Relaxed structures: Ir3Mg on amorphous Al2O3

The learned potential PET-MAD made the oxide and the electrode by melting and quenching. DFT then relaxed the atoms toward forces of 0.1 eV/Å.

A periodic stack of oxide and electrode (Al58Ir56Mg18O87), relaxed in r2SCAN:
219
Lattice="10.5 0 0 0 10.5 0 0 0 28.4218" pbc="T T T"
O 9.074 2.27 0.176
O 1.002 6.587 0.214
O 4.591 10.061 0.292
Al 1.799 2.895 0.364
O 9.239 5.66 0.405
O 6.662 6.545 0.398
O 9.052 8.196 0.433
Al 8.613 9.992 0.512
O 3.588 2.401 0.623
Al 4.91 1.181 0.681
O 0.413 3.878 0.969
O 1.98 9.325 1.045
Al 5.309 5.654 1.08
Al 7.656 7.609 1.339
O 1.201 1.377 1.354
O 3.685 6.277 1.354
O 7.121 9.224 1.524
Al 0.146 5.509 1.583
Al 9.243 2.181 1.939
O 8.717 0.481 2.016
O 5.964 1.227 2.099
O 7.921 3.282 2.519
O 5.956 4.931 2.51
O 1.295 6.134 2.804
Al 2.153 9.394 2.761
Al 7.081 10.412 2.814
Al 2.987 6.409 2.951
O 7.607 6.9 2.96
Al 1.182 1.215 3.139
Al 7.831 5.018 3.09
O 9.591 5.342 3.172
Al 6.56 2.403 3.267
O 10.363 2.404 3.311
O 2.867 0.397 3.392
O 0.558 9.972 3.44
O 2.911 8.049 3.65
O 3.494 5.067 3.954
O 6.263 9.282 4.098
O 7.359 1.112 4.215
Al 5.309 4.826 4.177
O 5.285 3.038 4.275
Al 0.285 6.053 4.278
Al 6.792 7.598 4.346
O 5.402 6.561 4.724
O 7.241 4.706 4.759
O 1.571 1.885 4.979
Al 0.182 2.977 4.961
O 0.59 7.619 5.099
Al 0.207 9.398 5.08
Al 2.778 0.643 5.168
O 0.951 4.623 5.223
Al 2.534 8.117 5.465
Al 2.739 4.824 5.572
Al 5.508 9.942 5.627
O 4.422 0.891 5.774
O 9.183 2.656 5.836
O 1.859 9.733 5.787
Al 7.987 1.139 5.894
O 7.609 7.603 5.907
O 9.324 10.08 5.924
Al 5.055 2.578 6.018
O 4.311 8.686 6.031
Al 7.861 3.845 6.181
O 2.975 6.521 6.174
Al 4.716 6.995 6.301
O 3.987 3.924 6.358
O 6.765 2.479 6.478
O 6.936 10.258 6.625
Al 8.209 9.026 6.877
O 8.024 4.923 7.525
Al 7.46 6.582 7.498
O 5.694 6.439 7.573
O 8.47 7.885 8.193
Mg 4.634 5.359 8.884
Mg 7.624 3.897 9.322
Mg 3.955 0.614 9.367
Mg 1.91 7.38 9.974
Mg 9.312 7.424 10.001
Ir 9.025 1.742 10.067
Ir 4.753 2.989 10.138
Mg 0.733 0.201 10.22
Ir 6.579 1.367 10.334
Mg 2.159 4.21 10.494
Ir 4.435 7.317 10.875
Ir 5.545 9.645 11.035
Ir 5.937 5.108 11.1
Ir 2.9 9.532 11.197
Mg 8.471 9.973 11.261
Ir 8.485 5.33 11.448
Ir 6.97 7.449 11.366
Ir 2.808 1.818 11.543
Ir 0.308 2.514 11.648
Ir 0.432 5.858 11.858
Ir 0.392 8.552 11.915
Ir 8.087 2.523 12.268
Ir 4.592 3.578 12.581
Ir 2.571 7.189 12.633
Ir 5.384 1.068 12.832
Ir 1.238 0.258 13.024
Ir 2.411 4.563 13.182
Mg 5.297 6.468 13.246
Ir 6.725 9.178 13.22
Mg 8.843 7.176 13.437
Ir 9.66 4.296 13.548
Ir 6.999 4.427 13.574
Mg 3.666 9.53 13.688
Ir 9.382 9.77 13.735
Ir 3.215 1.779 14.079
Ir 9.934 1.851 14.062
Ir 7.495 1.056 14.353
Ir 0.788 6.095 14.606
Ir 1.176 8.688 14.735
Ir 5.525 2.835 14.924
Ir 3.332 6.417 15.005
Ir 5.293 8.155 15.232
Ir 1.217 3.502 15.281
Ir 5.16 0.355 15.471
Ir 8.228 5.465 15.472
Ir 7.654 9.014 15.567
Ir 1.383 0.75 15.663
Ir 5.656 5.38 15.801
Ir 9.411 0.35 16.181
Mg 8.66 2.917 16.194
Ir 9.666 7.548 16.219
Ir 3.419 2.316 16.528
Ir 3.227 9.397 16.491
Ir 3.192 4.739 16.915
Ir 10.356 5.127 16.985
Ir 1.711 7.037 16.991
Ir 5.927 3.092 17.43
Ir 7.231 7.013 17.352
Ir 4.321 7.106 17.36
Ir 0.672 9.412 17.427
Ir 5.862 9.229 17.563
Ir 7.407 0.931 17.758
Ir 1.191 3.03 17.839
Ir 8.538 9.164 18.04
Ir 4.801 0.899 18.108
Ir 7.789 4.625 18.066
Ir 2.234 0.75 18.231
Mg 9.991 1.098 18.928
Mg 5.226 5.195 18.85
Mg 9.522 6.849 19.032
Mg 2.995 8.74 19.013
Mg 1.772 5.291 19.056
Ir 9.78 3.819 19.322
Mg 7.282 2.517 19.886
O 2.211 6.218 20.729
O 4.992 5.019 20.82
O 9.903 7.314 20.987
O 6.133 1.599 21.294
Al 3.652 5.773 21.631
O 7.575 3.705 21.676
Al 6.534 5.114 21.661
O 7.082 6.748 21.743
Al 9.553 3.761 21.845
Al 0.812 6.602 21.75
Al 8.576 7.72 22.032
O 7.529 9.145 21.972
Al 6.731 0.186 22.131
Al 5.954 8.063 22.533
O 0.229 5.104 22.578
O 4.349 7.155 22.55
Al 6.345 2.677 22.724
O 5.295 9.766 22.786
O 2.918 5.105 23.124
O 1.483 7.582 23.096
O 7.424 1.282 23.382
O 6.016 4.521 23.366
O 9.51 3.067 23.477
O 9.197 7.46 23.714
O 4.922 1.999 23.853
Al 1.339 4.739 23.919
Al 3.017 6.838 23.929
O 6.527 7.522 24.13
Al 4.504 10.425 24.161
O 2.882 0.654 24.494
Al 8.608 2.008 24.455
Al 3.267 2.415 24.55
Al 5.943 5.859 24.507
Al 0.294 7.449 24.598
O 1.67 3.14 24.654
O 3.544 8.711 24.892
O 1.509 6.16 25.033
O 4.347 6.247 25.157
Al 8.07 7.504 25.164
O 0.57 9.189 25.167
O 9.896 1.21 25.43
Al 2.189 9.79 25.386
O 5.493 0.2 25.617
O 8.17 9.302 25.645
Al 5.64 1.966 25.736
O 7.377 2.298 25.762
O 7.178 5.922 25.816
Al 0.504 2.578 25.953
O 4.147 2.94 25.98
Al 9.741 10.04 26.046
Al 4.478 7.703 26.107
O 9.65 7.205 26.174
O 10.164 3.946 26.503
Al 6.686 9.768 26.552
O 5.936 8.255 26.763
O 2.317 10.025 27.095
O 1.366 1.903 27.341
Al 6.839 5.405 27.435
O 3.372 7.52 27.484
Al 7.545 2.174 27.613
O 7.513 0.297 27.731
O 5.696 2.125 27.723
Al 4.178 3.438 27.677
O 7.668 3.968 27.777
O 10.108 10.189 27.79
O 2.627 4.372 27.932
O 5.172 4.875 27.916
Al 9.957 7.025 27.879
Al 9.46 3.984 28.074
Al 2.621 6.092 28.236
Al 1.185 0.305 28.309
Al 3.263 9.121 28.282

A periodic stack of oxide and electrode (Al58Ir56Mg18O87), relaxed in r2SCAN:
219
Lattice="10.5 0 0 0 10.5 0 0 0 27.3916" pbc="T T T"
O 6.122 1.975 0.031
O 9.306 0.945 0.082
O 1.913 1.743 0.388
O 1.688 9.78 0.581
O 6.178 7.215 0.656
Al 1.524 7.938 0.723
Al 7.632 1.149 0.861
Al 6.337 3.719 1.046
Al 0.934 4.608 1.032
O 0.01 3.08 1.158
O 3.477 8.121 1.248
Al 9.851 9.863 1.169
O 4.52 3.347 1.308
O 1.657 6.271 1.425
O 7.703 2.787 1.746
O 10.42 8.205 1.734
Al 1.864 0.666 1.76
O 9.742 5.223 1.876
O 8.34 0.082 2.204
Al 9.227 3.545 2.195
O 6.357 5.046 2.418
Al 6.489 6.866 2.409
O 0.325 0.324 2.525
O 2.103 4.122 2.542
Al 9.784 6.819 2.623
O 3.23 1.208 2.766
Al 3.513 3.043 2.75
Al 3.747 8.159 2.965
Al 2.013 5.79 3.07
O 8.084 7.142 3.161
O 5.501 8.173 3.243
Al 9.392 0.765 3.473
O 9.533 2.578 3.683
O 0.575 6.483 3.833
O 3.418 6.565 3.753
O 2.895 9.333 4.008
O 4.624 3.553 4.1
Al 6.365 4.336 4.133
Al 3.271 0.6 4.52
O 8.196 4.955 4.621
O 5.214 0.202 4.752
O 2.365 2.346 4.765
O 7.115 2.811 4.823
O 5.995 5.952 4.941
Al 5.657 8.964 4.897
Al 7.751 6.663 4.964
O 9.092 10.446 5.029
Al 8.939 3.469 5.141
Al 4.305 6.319 5.356
O 7.188 8.395 5.497
Al 6.133 1.546 5.558
Al 0.394 6.381 5.597
Al 3.672 3.288 5.701
O 0.269 4.563 5.675
O 9.325 7.225 5.756
O 4.363 8.064 5.795
Al 2.696 8.787 5.803
Al 0.998 2.968 5.936
Al 8.812 8.902 6.029
O 2.737 0.042 6.241
O 3.508 4.999 6.167
O 1.613 7.504 6.192
O 9.832 2.297 6.266
O 4.806 2.207 6.488
Al 8.904 0.849 6.659
O 7.19 1.089 6.882
O 2.311 2.834 7.097
O 9.289 9.823 7.454
Al 2.783 1.147 7.82
Mg 2.85 4.611 8.063
Mg 5.823 1.857 8.245
Ir 7.223 6.534 9.336
Mg 9.688 9.703 9.399
Ir 6.391 4.047 9.728
Ir 4.638 5.819 9.736
Ir 3.6 2.722 9.843
Ir 0.66 3.532 9.849
Ir 9.009 4.654 9.843
Mg 2.388 7.961 9.765
Ir 4.023 0.001 10.024
Ir 1.637 0.883 9.963
Ir 5.127 8.247 10.041
Ir 2.475 5.084 10.726
Ir 5.876 1.686 10.836
Ir 9.494 7 10.761
Ir 7.495 8.595 10.759
Ir 10.076 1.514 11.267
Ir 7.954 3.016 11.434
Ir 7.884 0.457 11.805
Mg 4.759 3.942 11.921
Mg 7 6.135 11.905
Ir 1.764 2.861 12.01
Ir 1.364 7.185 12.048
Ir 10.052 9.368 12.016
Ir 4.06 6.989 12.088
Mg 2.292 9.721 12.195
Ir 5.422 9.751 12.182
Mg 10.231 4.845 12.276
Ir 3.835 1.396 12.415
Ir 2.498 5.125 13.284
Ir 7.752 8.861 13.302
Ir 9.658 7.205 13.414
Ir 10.204 2.56 13.605
Ir 7.529 4.012 13.563
Mg 6.204 1.745 13.687
Ir 5.178 5.323 14.002
Ir 8.859 0.51 14.244
Ir 2.858 7.854 14.242
Ir 5.427 7.955 14.198
Ir 1.915 1.426 14.333
Ir 3.987 10.266 14.397
Ir 7.483 6.367 14.591
Ir 3.829 3.093 14.681
Mg 0.618 9.457 14.734
Ir 0.911 6.434 15.032
Ir 1.247 3.868 15.318
Ir 6.617 10.089 15.264
Ir 9.165 4.036 15.526
Ir 3.239 5.482 15.764
Ir 6.082 3.851 15.948
Ir 9.267 7.463 16.007
Ir 10.37 1.786 16.135
Ir 5.138 1.442 16.272
Ir 7.745 1.833 16.27
Ir 4.503 9.13 16.638
Ir 8.924 9.928 16.602
Ir 6.683 7.798 16.65
Mg 2.5 0.633 16.997
Ir 2.603 7.696 17.016
Ir 7.791 5.505 17.151
Ir 3.749 3.356 17.387
Mg 0.179 5.577 17.441
Ir 5.137 5.951 17.375
Ir 0.507 8.825 17.462
Ir 1.359 3.121 17.969
Mg 6.647 10.352 18.037
Ir 8.99 3.26 18.099
Ir 2.734 5.527 18.422
Mg 10.221 0.76 18.58
Mg 8.597 7.726 18.59
Mg 6.285 3.75 18.75
Mg 1.868 7.946 19.598
O 6.944 0.17 19.954
Al 3.622 3.092 19.973
Mg 1.012 4.678 20.16
O 7.729 8.097 20.259
O 9.591 0.649 20.533
O 3.983 1.375 20.506
O 5.165 3.867 20.471
Al 9.053 2.486 20.568
Al 8.28 9.763 20.829
Al 5.517 0.504 20.871
O 1.898 9.309 20.977
O 4.553 9.503 21.107
O 10.352 3.55 21.247
Al 3.051 0.097 21.45
O 5.431 6.783 21.433
Al 7.249 6.92 21.415
Al 0.428 10.209 21.442
O 1.554 1.161 21.491
O 9.788 8.833 21.535
O 2.532 3.848 21.66
Al 5.548 5.011 21.681
O 7.359 5.119 21.765
Al 1.184 2.735 22.038
Al 4.448 8.098 22.149
O 5.927 1.393 22.325
O 8.318 2.465 22.371
O 7.906 10.053 22.567
Al 8.298 4.147 22.986
O 7.859 7.371 22.977
O 2.944 8.042 23.248
Al 9.069 8.719 23.198
O 3.637 0.033 23.275
Al 7.436 1.084 23.347
Al 3.19 4.182 23.346
O 4.79 4.976 23.295
O 0.449 10.245 23.311
Al 4.703 1.384 23.612
O 5.372 8.473 23.618
O 0.684 2.67 23.72
O 3.608 2.636 23.872
Al 1.447 8.831 23.907
O 9.547 4.819 24.087
O 10.437 7.947 24.2
Al 10.488 1.149 24.283
O 1.993 5.065 24.348
Al 6.806 7.831 24.311
O 7.206 4.069 24.463
Al 3.939 9.126 24.496
O 6.062 0.911 24.699
O 8.78 0.892 24.673
Al 0.513 4.075 24.852
Al 5.631 4.805 24.895
O 8.115 8.806 24.963
O 6.303 6.47 25.338
O 2.365 9.453 25.311
Al 8.526 4.484 25.674
O 0.8 1.04 25.786
Al 9.936 7.654 25.891
O 9.793 3.286 26.003
O 4.648 3.992 26.032
Al 2.239 5.916 25.965
O 4.919 9.152 26.114
Al 8.542 10.219 26.051
Al 5.643 0.355 26.336
O 8.835 6.301 26.29
O 3.729 6.671 26.28
Al 2.246 0.317 26.504
O 3.939 1.019 26.462
O 1.077 7.233 26.494
O 1.377 4.54 26.687
Al 7.168 6.337 26.874
O 9.652 9.095 26.896
Al 4.394 2.639 27.048
Al 0.152 2.108 27.102
O 7.225 4.606 27.131
O 7.125 10.289 27.121
Al 4.571 7.807 27.235

A periodic stack of oxide and electrode (Al58Ir56Mg18O87), relaxed in r2SCAN:
219
Lattice="10.5 0 0 0 10.5 0 0 0 27.4404" pbc="T T T"
O 8.864 8.402 0.021
O 0.646 0.092 0.212
O 6.471 0.088 0.351
O 8.712 1.819 0.422
O 6.255 7.48 0.426
Al 7.173 8.951 0.615
Al 7.031 5.957 0.769
Al 9.945 7.227 0.891
Al 10.24 1.241 1.078
Al 4.012 6.144 1.277
Al 2.806 1.547 1.452
O 5.552 5.131 1.462
Al 2.379 8.756 1.522
Al 7.611 0.965 1.748
O 8.538 6.421 1.72
O 0.952 7.64 1.833
O 1.13 2.008 2.054
O 3.796 2.871 2.075
O 2.761 5.309 2.221
O 3.762 7.755 2.193
O 7.579 9.621 2.228
O 2.81 10.409 2.24
O 6.579 2.253 2.285
Al 5.48 3.55 2.407
O 9.352 0.96 2.609
Al 1.558 6.235 3.197
Al 3.045 3.836 3.398
Al 8.694 5.966 3.42
O 10.415 5.631 3.546
Al 0.145 1.544 3.614
O 7.686 4.625 3.852
Al 7.442 9.047 3.86
Al 2.759 0.326 3.989
O 4.74 4.257 3.96
Al 4.037 7.972 4.012
O 8.478 7.58 4.193
O 5.891 8.207 4.157
O 2.226 7.477 4.339
O 3.151 2.008 4.403
O 1.053 0.219 4.463
O 1.975 4.725 4.45
O 10.365 2.872 4.673
O 3.815 9.658 4.728
O 7.634 10.338 4.988
Al 0.313 4.608 5.073
Al 7.215 3.747 5.265
O 6.01 2.335 5.412
Al 4.721 5.057 5.544
O 4.439 6.773 5.469
Al 4.259 2.299 5.767
Al 9.032 7.387 5.876
Al 5.917 7.705 5.87
Al 7.262 1.145 6.027
O 9.579 5.709 6.022
O 0.01 8.331 6.013
Al 1.684 7.564 6.069
Al 0.635 10.005 6.127
O 8.299 2.652 6.203
O 6.347 4.971 6.25
Al 10.066 2.452 6.469
O 3.752 3.892 6.483
Al 3.856 9.817 6.561
O 7.491 7.82 6.662
O 2.201 9.202 6.666
O 10.251 0.788 6.779
O 0.696 3.805 6.782
O 4.161 0.989 6.91
O 1.77 6.099 6.967
O 5.277 8.897 7.016
Al 2.303 4.423 7.469
O 6.947 0.551 7.674
Mg 10.418 5.468 7.886
Al 6.894 9.146 7.964
Mg 7.096 5.05 8.069
Mg 5.174 1.219 8.676
Mg 8.143 1.284 9.223
Ir 2.261 1.222 9.514
Ir 8.744 8.706 9.608
Ir 8.846 4.056 9.704
Mg 4.416 5.518 9.739
Ir 2.134 4.165 9.91
Ir 0.028 0.062 9.961
Ir 0.154 2.555 10.04
Ir 6.796 6.792 10.015
Ir 9.65 6.518 10.14
Ir 2.141 9.109 10.101
Ir 6.307 9.342 10.399
Ir 6.371 3.817 10.486
Ir 1.913 6.564 10.499
Ir 4.048 0.077 10.839
Ir 4.05 2.732 10.787
Ir 4.287 7.87 11.141
Ir 6.265 1.324 11.474
Ir 8.518 10.266 11.598
Ir 0.137 8.589 11.693
Ir 8.1 5.213 11.822
Ir 0.274 4.75 11.927
Mg 8.863 2.464 12.061
Ir 5.671 5.852 12.243
Ir 1.758 2.539 12.293
Mg 7.371 8.027 12.437
Ir 0.344 0.513 12.597
Mg 3.261 4.793 12.561
Ir 2.593 9.383 12.786
Ir 3.956 1.524 13.043
Ir 1.627 6.889 13.01
Ir 5.296 9.776 13.085
Ir 9.564 6.72 13.204
Mg 6.153 3.343 13.371
Ir 4.239 7.429 13.644
Ir 7.553 0.648 13.778
Ir 9.455 9.274 13.992
Ir 8.935 4.179 14.083
Mg 1.02 4.041 14.454
Ir 7.255 6.254 14.451
Ir 1.841 0.893 14.7
Ir 9.887 1.763 14.738
Ir 4.876 5.284 14.803
Ir 1.373 8.668 14.975
Ir 5.404 1.047 15.126
Mg 6.934 8.956 15.201
Mg 3.532 3.062 15.374
Ir 2.588 6.318 15.367
Ir 3.953 9.355 15.366
Ir 7.538 2.364 15.621
Mg 10.187 6.29 15.587
Ir 6.706 4.567 16.38
Ir 9.576 8.698 16.468
Ir 1.018 2.38 16.707
Ir 9.367 4.026 16.709
Ir 3.295 0.983 17.031
Ir 7.981 6.658 17.035
Mg 5.182 7.378 17.024
Ir 1.109 10.203 17.002
Ir 1.467 4.773 17.162
Ir 5.452 2.512 17.283
Ir 4.247 4.893 17.278
Ir 1.386 7.553 17.298
Mg 9.146 0.923 17.396
Ir 5.561 10.232 17.373
Ir 7.487 8.938 17.875
Ir 3.269 9.104 17.929
Mg 10.123 6.039 18.586
Mg 2.977 3.125 18.724
Ir 3.085 6.487 18.726
Mg 6.435 4.786 18.96
O 9.138 1.021 19.363
Al 8.507 9.865 19.935
O 6.786 3.175 20.285
Al 8.142 2.03 20.361
O 10.203 9.231 20.406
O 9.745 6.147 20.517
O 6.973 5.785 20.606
O 4.777 1.063 20.795
O 3.636 3.462 20.845
O 3.359 6.434 20.768
O 2.61 9.857 20.76
O 1.334 1.58 20.921
Al 3.503 8.267 20.904
O 5.311 8.614 20.935
O 7.455 0.477 21.038
Al 5.282 2.744 21.083
O 9.289 3.297 21.087
Al 8.504 4.988 21.09
Al 0.901 10.282 21.053
Al 3.075 1.046 21.222
Al 6.615 7.404 21.227
Al 9.745 7.752 21.28
O 8.085 8.343 21.305
Al 5.88 10.276 21.371
Al 2.991 4.946 21.648
Al 0.448 2.943 21.731
O 1.222 4.599 22.005
O 0.302 7.395 22.712
O 3.121 8.055 22.704
O 5.504 2.702 22.841
O 8.744 5.434 22.808
O 0.802 10.062 22.794
O 3.111 1.205 22.981
Al 0.069 5.67 23.012
O 6.179 7.059 22.954
O 5.581 10.316 23.095
O 3.962 5.276 23.174
O 0.474 2.386 23.393
Al 4.391 7.056 23.462
Al 1.579 0.809 23.845
Al 4.707 1.318 23.825
Al 1.457 8.498 23.759
Al 7.398 6.066 23.892
Al 5.05 4.019 23.977
O 6.378 4.889 24.561
O 0.321 5.101 24.661
Al 5.849 9.456 24.65
O 2.235 9.843 24.788
O 4.101 2.822 24.861
Al 0.485 3.214 25.02
O 2.135 7.106 24.992
O 4.731 8.023 24.973
O 8.548 6.653 25.134
O 7.433 9.162 25.194
O 0.031 8.845 25.299
O 5.068 0.39 25.357
O 1.452 1.673 25.458
Al 8.88 8.369 25.65
O 9.393 3.445 25.785
Al 9.332 5.276 26.015
Al 2.882 2.556 26.057
Al 1.641 5.755 26.107
Al 3.376 7.792 26.085
O 1.874 3.987 26.183
Al 1.242 9.777 26.259
O 6.358 2.603 26.59
Al 7.97 3.071 26.84
Al 5.454 1.189 26.869
O 0.088 6.115 27.049
O 3.281 6.307 27.09
O 7.952 4.858 27.172
O 2.571 8.898 27.208
O 3.627 1.557 27.317

A periodic stack of oxide and electrode (Al58Ir56Mg18O87), relaxed in r2SCAN:
219
Lattice="10.5 0 0 0 10.5 0 0 0 27.3657" pbc="T T T"
O 8.351 2.916 0.134
O 8.608 0.234 0.464
Al 5.3 4.901 0.542
Al 8.055 6.765 0.472
O 6.311 6.295 0.62
O 5.704 3.107 0.693
O 3.583 5.015 0.985
O 4.968 0.443 1.115
O 4.129 8.259 1.081
Al 2.44 7.297 1.236
O 0.997 6.014 1.321
O 7.459 8.375 1.358
Al 3.257 9.888 1.383
Al 1.124 1.782 1.573
Al 7.29 2.985 1.576
Al 5.737 7.835 1.824
O 2.015 3.199 1.933
O 1.818 8.84 1.999
Al 8.924 0.498 2.139
O 2.522 0.816 2.148
O 8.79 6.483 2.175
O 7.373 1.378 2.466
Al 2.503 4.819 2.521
O 10.221 1.601 2.646
O 7.087 4.306 2.626
O 9.617 9.493 2.626
Al 5.787 0.57 2.694
Al 10.42 5.968 2.744
O 2.928 6.559 2.831
Al 8.585 8.123 2.867
O 5.804 9.353 3.028
Al 3.12 2.251 3.211
O 5.601 6.757 3.278
Al 0.814 8.939 3.533
O 3.72 3.942 3.562
O 4.705 1.504 3.702
O 0.948 4.871 3.686
Al 6.838 5.571 3.789
O 10.313 7.426 3.802
Al 3.691 7.055 4.322
Al 0.212 1.448 4.407
O 1.877 2.013 4.462
O 7.857 8.126 4.519
Al 6.275 8.966 4.711
O 0.381 10.214 4.697
O 2.22 8.269 4.783
O 8.339 5.58 4.899
Al 4.329 4.322 5.19
O 6.364 0.138 5.323
O 5.983 4.925 5.269
O 4.715 8.274 5.289
O 9.338 2.04 5.353
Al 1.411 4.851 5.422
O 3.139 5.656 5.427
Al 9.415 7.03 5.383
Al 5.093 1.491 5.523
O 6.693 2.539 5.746
Al 7.557 4.127 5.875
Al 3.332 9.254 5.855
O 3.592 0.451 6.02
Al 7.787 1.169 6.043
O 3.967 2.856 6.06
O 0.443 6.118 6.082
Al 2.345 1.942 6.251
O 10.241 8.334 6.416
O 1.201 3.461 6.473
Al 10.302 10.099 6.489
Al 1.304 7.567 6.567
O 8.583 10.247 6.651
O 0.833 1.047 6.805
Al 10.107 2.628 7.084
O 8.814 4.045 7.086
O 2.558 8.558 7.268
Ir 8.548 0.984 8.485
Mg 8.869 4.689 8.926
Mg 2.934 9.584 8.856
Ir 6.448 1.904 9.278
Ir 3.919 1.524 9.538
Ir 9.911 9.614 9.777
Mg 6.056 9.837 9.835
Ir 9.967 2.336 9.884
Ir 1.883 3.178 10.013
Ir 1.788 5.99 10.147
Ir 10.001 7.002 10.117
Ir 1.427 0.559 10.51
Mg 5.441 4.722 10.824
Ir 1.559 8.483 10.817
Ir 7.987 8.451 11.08
Ir 7.724 3.358 11.209
Ir 10.277 4.596 11.229
Ir 7.967 5.966 11.233
Mg 8.407 0.669 11.392
Ir 3.81 9.925 11.358
Ir 3.686 7.096 11.453
Ir 5.583 1.716 11.577
Ir 2.97 4.619 11.83
Ir 3.09 2.018 12.006
Ir 0.562 2.277 12.252
Ir 6.063 7.227 12.374
Ir 10.197 8.917 12.53
Ir 6.235 9.799 12.608
Mg 1.837 10.394 13.233
Ir 6.855 4.777 13.35
Ir 9.506 6.221 13.329
Ir 1.609 7.382 13.399
Ir 7.16 2.061 13.518
Ir 4.691 3.345 13.608
Ir 9.218 3.512 13.56
Ir 1.165 4.671 13.591
Ir 3.964 8.612 13.673
Ir 4.405 0.716 13.824
Ir 9.615 0.791 13.771
Ir 4.078 5.966 13.808
Ir 8.104 8.559 13.837
Ir 2.159 2.375 14.524
Ir 6.828 0 15.067
Mg 6.033 7.302 15.077
Mg 0.268 8.995 15.156
Ir 0.388 6.303 15.543
Ir 8.316 4.912 15.57
Ir 2.901 4.636 15.7
Ir 5.577 4.696 15.716
Ir 2.781 7.616 15.746
Ir 8.302 2.002 15.846
Ir 0.334 3.737 15.87
Mg 4.848 2.069 16.04
Ir 4.573 9.653 16.007
Ir 0.293 1.16 16.107
Ir 8.615 7.531 16.184
Ir 8.829 10.011 16.666
Ir 2.232 10.1 16.737
Ir 2.292 2.437 17.203
Ir 4.372 6.403 17.386
Ir 6.349 8.658 17.408
Ir 6.918 6.126 17.452
Ir 7.21 3.523 17.558
Ir 0.333 7.869 17.723
Ir 9.522 5.521 17.751
Mg 1.762 5.303 17.917
Mg 9.76 2.793 18.048
Mg 7.061 0.842 18.086
Mg 4.524 3.872 18.211
Mg 3.816 0.63 18.496
Mg 2.797 8.143 18.472
Mg 0.312 10.411 18.491
Mg 8.5 8.418 18.927
Mg 5.711 7.218 19.594
O 9.863 5.628 19.96
Al 0.12 7.288 20.105
O 0.515 0.302 20.431
O 3.381 0.225 20.494
O 8.292 1.237 20.904
O 1.697 8.085 20.927
O 9.159 8.107 20.921
Al 1.867 9.871 20.986
Al 9.526 4.453 21.164
Al 9.953 1.321 21.345
O 0.162 3.02 21.307
O 5.485 2.595 21.385
Al 4.044 1.523 21.465
O 6.38 7.444 21.451
Al 7.201 2.314 21.677
O 1.382 5.617 21.704
O 3.135 3.017 21.761
O 7.972 3.864 21.768
Al 1.637 3.868 21.944
Al 2.544 6.931 22.114
O 3.903 5.664 22.171
Al 7.92 7.984 22.151
Al 4.656 4.016 22.314
O 3.963 8.096 22.378
O 9.623 5.236 22.744
Al 5.264 6.779 22.677
O 2.022 10.147 22.753
O 6.093 5.074 22.871
O 4.496 0.643 23.013
O 9.889 0.663 23.062
Al 7.902 5.101 23.221
Al 3.674 9.587 23.192
O 7.077 1.599 23.396
O 7.986 6.869 23.544
O 7.553 9.231 23.453
Al 0.57 5.718 23.6
O 1.46 4.116 23.671
Al 8.249 0.311 23.785
O 1.667 7.169 23.805
Al 0.883 0.304 23.93
O 4.854 3.339 24.014
Al 5.443 1.694 24.119
O 5.6 6.82 24.516
Al 5.668 4.914 24.736
O 1.541 1.706 24.811
Al 7.113 7.837 24.826
O 3.631 9.009 24.85
O 7.454 4.565 24.984
Al 0.836 3.385 25.101
O 10.356 5.427 25.209
Al 1.998 8.221 25.258
O 1.086 9.765 25.325
O 8.546 0.272 25.508
O 9.706 2.837 25.467
O 5.219 0.99 25.738
O 6.257 9.111 26.048
Al 8.802 4.248 26.112
Al 4.639 9.753 26.103
O 4.688 4.68 26.21
Al 1.927 0.837 26.325
O 8.292 7.822 26.294
O 1.5 4.263 26.528
Al 9.25 1.516 26.675
O 1.808 7.23 26.73
Al 7.878 9.512 26.78
O 3.192 2.265 26.911
Al 3.138 4.027 26.935
Al 0.535 5.81 26.867
O 3.095 10.171 26.987
O 0.531 1.322 27.346
Al 4.819 1.756 27.311
O 9.217 5.488 27.309
